Relaxed structures: Pm-3m SrTiO3(110) on Pmc21 ScAlN2(010) [wurtzite (10-10)]

3 cells of SrTiO3(110) on 4 of ScAlN2(010), with [1-11] along [100]; the film is strained by +3.2% and −1.7% in the plane and −0.3% along its normal. The learned potential PET-MAD placed the film on the substrate, for up to three pairs of terminations. DFT then relaxed up to 6 Å on each side of the interface, with the rest of the substrate held and the rest of the film rigid, and the same atoms of each slab alone.

The interface (32 Al, 64 N, 63 O, 32 Sc, 21 Sr and 21 Ti atoms), relaxed in r2SCAN+rVV10:
233
Lattice="6.6435 0 0 0 9.8678 0 0 0 56" pbc="T T F"
N 3.315 2.862 7.085
N 6.637 2.862 7.085
Sc 3.316 4.903 7.06
Sc 6.638 4.903 7.06
N 3.315 7.796 7.085
N 6.637 7.796 7.085
Sc 3.316 9.837 7.06
Sc 6.638 9.837 7.06
Al 1.654 2.433 7.922
Al 4.976 2.433 7.922
Al 1.654 7.367 7.922
Al 4.976 7.367 7.922
N 1.654 0.511 8.067
N 4.976 0.511 8.067
N 1.654 5.445 8.067
N 4.976 5.445 8.067
N 1.655 2.97 9.737
N 4.977 2.97 9.737
N 1.655 7.904 9.737
N 4.977 7.904 9.737
Al 1.656 4.844 9.857
Al 4.978 4.844 9.857
Al 1.656 9.778 9.857
Al 4.978 9.778 9.857
N 3.317 0.309 10.762
N 6.639 0.309 10.762
Sc 3.318 2.473 10.809
Sc 6.64 2.473 10.809
N 3.317 5.243 10.762
N 6.639 5.243 10.762
Sc 3.318 7.407 10.809
Sc 6.64 7.407 10.809
Sc 0 0.003 12.878
Sc 3.322 0.003 12.878
N 0 2.775 12.926
N 3.322 2.775 12.926
Sc 0 4.937 12.878
Sc 3.322 4.937 12.878
N 0 7.709 12.926
N 3.322 7.709 12.926
Al 1.661 2.375 13.853
Al 4.983 2.375 13.853
Al 1.661 7.309 13.853
Al 4.983 7.309 13.853
N 1.661 0.497 13.972
N 4.983 0.497 13.972
N 1.661 5.431 13.972
N 4.983 5.431 13.972
N 1.661 2.964 15.624
N 4.983 2.964 15.624
N 1.661 7.898 15.624
N 4.983 7.898 15.624
Al 1.661 4.842 15.743
Al 4.983 4.842 15.743
Al 1.661 9.776 15.743
Al 4.983 9.776 15.743
N 0 0.308 16.67
N 3.322 0.308 16.67
Sc 0 2.47 16.718
Sc 3.322 2.47 16.718
N 0 5.242 16.67
N 3.322 5.242 16.67
Sc 0 7.404 16.718
Sc 3.322 7.404 16.718
Sc 0 0.003 18.794
Sc 3.322 0.003 18.794
N 0 2.775 18.841
N 3.322 2.775 18.841
Sc 0 4.937 18.794
Sc 3.322 4.937 18.794
N 0 7.709 18.841
N 3.322 7.709 18.841
Al 1.661 2.375 19.769
Al 4.983 2.375 19.769
Al 1.661 7.309 19.769
Al 4.983 7.309 19.769
N 1.661 0.497 19.887
N 4.983 0.497 19.887
N 1.661 5.431 19.887
N 4.983 5.431 19.887
N 1.661 2.964 21.54
N 4.983 2.964 21.54
N 1.661 7.898 21.54
N 4.983 7.898 21.54
Al 1.661 4.842 21.659
Al 4.983 4.842 21.659
Al 1.661 9.776 21.659
Al 4.983 9.776 21.659
N 0 0.308 22.586
N 3.322 0.308 22.586
Sc 0 2.47 22.634
Sc 3.322 2.47 22.634
N 0 5.242 22.586
N 3.322 5.242 22.586
Sc 0 7.404 22.634
Sc 3.322 7.404 22.634
Sc 0.004 0.01 24.7
Sc 3.324 0.005 24.712
N 3.308 2.773 24.738
N 6.633 2.76 24.722
Sc 3.324 4.949 24.723
Sc 6.637 4.925 24.696
N 0.007 7.733 24.736
N 3.334 7.719 24.77
Al 4.975 2.358 25.635
Al 1.64 2.374 25.652
Al 1.649 7.32 25.658
Al 5.019 7.325 25.683
N 1.655 0.495 25.805
N 4.994 0.475 25.805
N 1.637 5.446 25.773
N 5.004 5.451 25.793
N 1.574 2.976 27.404
N 4.966 2.962 27.366
N 1.635 7.92 27.44
N 5.079 7.902 27.486
Al 1.645 4.864 27.568
Al 4.959 4.859 27.588
Al 1.72 9.811 27.59
Al 4.962 9.794 27.607
N 3.291 5.266 28.363
Sc 3.345 7.305 28.416
N 3.346 0.378 28.472
Sc 3.273 2.505 28.498
Sc 6.568 2.634 28.515
N 6.628 0.323 28.628
N 0.001 5.223 28.603
Sc 0.081 7.395 28.579
O 4.638 3.073 30.055
O 1.573 1.941 30.174
O 3.376 7.689 30.416
Ti 0.456 0.454 30.509
O 0.648 8.088 30.674
Sr 3.586 0.304 31.114
O 5.792 1.24 31.314
Sr 0.704 3.736 31.44
Ti 3.968 3.728 31.532
O 2.847 5.193 31.528
Ti 2.033 6.993 31.483
Sr 5.267 6.826 31.637
O 5.28 4.358 32.602
O 1.287 0.676 32.691
O 3.244 2.505 32.672
O 0.71 6.04 32.694
O 2.782 7.734 32.926
O 5.244 8.918 32.862
O 0.858 3.382 33.925
Ti 1.935 1.716 34.006
Sr 5.301 1.812 34.123
Ti 6.358 5.165 34.184
O 5.144 6.577 34.212
Sr 0.775 8.489 34.191
Ti 4.144 8.501 34.208
Sr 3.004 5.108 34.291
O 3.229 0.241 34.378
O 0.811 0.962 35.439
O 3.058 2.725 35.509
O 5.338 4.172 35.465
O 0.837 5.861 35.496
O 3.03 7.499 35.567
O 5.309 9.092 35.602
Sr 3.069 0.151 36.902
Ti 6.391 0.151 36.902
O 5.284 1.796 36.902
Sr 0.855 3.44 36.902
Ti 4.176 3.44 36.902
O 3.069 5.085 36.902
Ti 1.962 6.729 36.902
Sr 5.284 6.729 36.902
O 0.855 8.374 36.902
O 0.855 0.973 38.277
O 3.069 2.618 38.277
O 5.284 4.262 38.277
O 0.855 5.907 38.277
O 3.069 7.552 38.277
O 5.284 9.196 38.277
O 3.069 0.151 39.652
Ti 1.962 1.796 39.652
Sr 5.284 1.796 39.652
O 0.855 3.44 39.652
Sr 3.069 5.085 39.652
Ti 6.391 5.085 39.652
O 5.284 6.729 39.652
Sr 0.855 8.374 39.652
Ti 4.176 8.374 39.652
O 0.855 0.973 41.028
O 3.069 2.618 41.028
O 5.284 4.262 41.028
O 0.855 5.907 41.028
O 3.069 7.552 41.028
O 5.284 9.196 41.028
Sr 3.069 0.151 42.403
Ti 6.391 0.151 42.403
O 5.284 1.796 42.403
Sr 0.855 3.44 42.403
Ti 4.176 3.44 42.403
O 3.069 5.085 42.403
Ti 1.962 6.729 42.403
Sr 5.284 6.729 42.403
O 0.855 8.374 42.403
O 0.855 0.973 43.778
O 3.069 2.618 43.778
O 5.284 4.262 43.778
O 0.855 5.907 43.778
O 3.069 7.552 43.778
O 5.284 9.196 43.778
Sr 5.274 1.849 45.115
Sr 3.059 5.138 45.115
Sr 0.845 8.427 45.115
O 3.067 0.125 45.153
Ti 1.967 1.879 45.165
O 0.852 3.414 45.153
Ti 6.396 5.168 45.165
O 5.281 6.703 45.153
Ti 4.181 8.458 45.165
O 0.689 0.858 46.359
O 5.118 4.147 46.359
O 2.904 7.436 46.359
O 2.916 2.45 46.673
O 0.701 5.739 46.673
O 5.13 9.028 46.673
Sr 3.103 0.166 47.888
Ti 6.551 0.335 47.898
Sr 0.889 3.455 47.888
Ti 4.336 3.624 47.898
Sr 5.318 6.745 47.888
Ti 2.122 6.914 47.898
O 5.159 1.679 47.994
O 2.944 4.968 47.994
O 0.73 8.258 47.994
O 1.069 1.093 48.953
O 5.498 4.382 48.953
O 3.284 7.671 48.953

The strained slab of Pm-3m SrTiO3(110) alone (63 O, 21 Sr and 21 Ti atoms), relaxed in r2SCAN+rVV10:
105
Lattice="6.6435 0 0 0 9.8678 0 0 0 32" pbc="T T F"
O 1.026 1.055 6.722
O 5.454 4.344 6.721
O 3.239 7.633 6.721
Sr 3.059 0.126 7.748
O 5.129 1.656 7.691
Sr 0.845 3.416 7.748
O 2.915 4.946 7.692
Sr 5.273 6.704 7.748
O 0.7 8.235 7.691
Ti 6.508 0.295 7.777
Ti 4.293 3.584 7.777
Ti 2.078 6.873 7.777
O 2.862 2.41 8.941
O 0.647 5.7 8.941
O 5.076 8.989 8.942
O 0.639 0.816 9.326
O 5.068 4.105 9.326
O 2.853 7.395 9.326
O 3.029 0.093 10.482
Sr 5.251 1.823 10.539
Ti 1.942 1.859 10.475
O 0.815 3.382 10.482
Sr 3.036 5.113 10.538
Ti 6.37 5.149 10.475
O 5.243 6.671 10.482
Sr 0.821 8.402 10.539
Ti 4.156 8.438 10.475
O 3.082 2.632 11.794
O 0.868 5.921 11.794
O 5.297 9.21 11.794
O 0.878 0.97 11.934
O 5.308 4.26 11.934
O 3.093 7.548 11.934
Sr 3.063 0.155 13.239
Ti 6.385 0.155 13.239
O 5.278 1.8 13.239
Sr 0.849 3.444 13.239
Ti 4.17 3.444 13.239
O 3.063 5.089 13.239
Ti 1.956 6.734 13.239
Sr 5.278 6.734 13.239
O 0.849 8.378 13.239
O 0.849 0.977 14.615
O 3.063 2.622 14.615
O 5.278 4.267 14.615
O 0.849 5.911 14.615
O 3.063 7.556 14.615
O 5.278 9.2 14.615
O 3.063 0.155 15.99
Ti 1.956 1.8 15.99
Sr 5.278 1.8 15.99
O 0.849 3.444 15.99
Sr 3.063 5.089 15.99
Ti 6.385 5.089 15.99
O 5.278 6.734 15.99
Sr 0.849 8.378 15.99
Ti 4.17 8.378 15.99
O 0.849 0.977 17.365
O 3.063 2.622 17.365
O 5.278 4.267 17.365
O 0.849 5.911 17.365
O 3.063 7.556 17.365
O 5.278 9.2 17.365
Sr 3.063 0.155 18.74
Ti 6.385 0.155 18.74
O 5.278 1.8 18.74
Sr 0.849 3.444 18.74
Ti 4.17 3.444 18.74
O 3.063 5.089 18.74
Ti 1.956 6.734 18.74
Sr 5.278 6.734 18.74
O 0.849 8.378 18.74
O 0.849 0.977 20.116
O 3.063 2.622 20.116
O 5.278 4.267 20.116
O 0.849 5.911 20.116
O 3.063 7.556 20.116
O 5.278 9.2 20.116
O 3.061 0.129 21.491
Ti 1.961 1.883 21.503
Sr 5.268 1.853 21.452
O 0.846 3.418 21.491
Sr 3.053 5.142 21.452
Ti 6.39 5.173 21.503
O 5.275 6.708 21.491
Sr 0.839 8.431 21.452
Ti 4.175 8.462 21.503
O 0.683 0.862 22.696
O 5.112 4.151 22.696
O 2.898 7.44 22.696
O 2.91 2.454 23.01
O 0.695 5.743 23.01
O 5.124 9.033 23.01
Sr 3.097 0.17 24.226
Ti 6.544 0.34 24.236
Sr 0.883 3.46 24.226
Ti 4.33 3.629 24.236
Sr 5.312 6.749 24.226
Ti 2.115 6.918 24.236
O 5.152 1.683 24.332
O 2.938 4.973 24.332
O 0.723 8.262 24.332
O 1.063 1.097 25.291
O 5.492 4.386 25.291
O 3.277 7.676 25.291
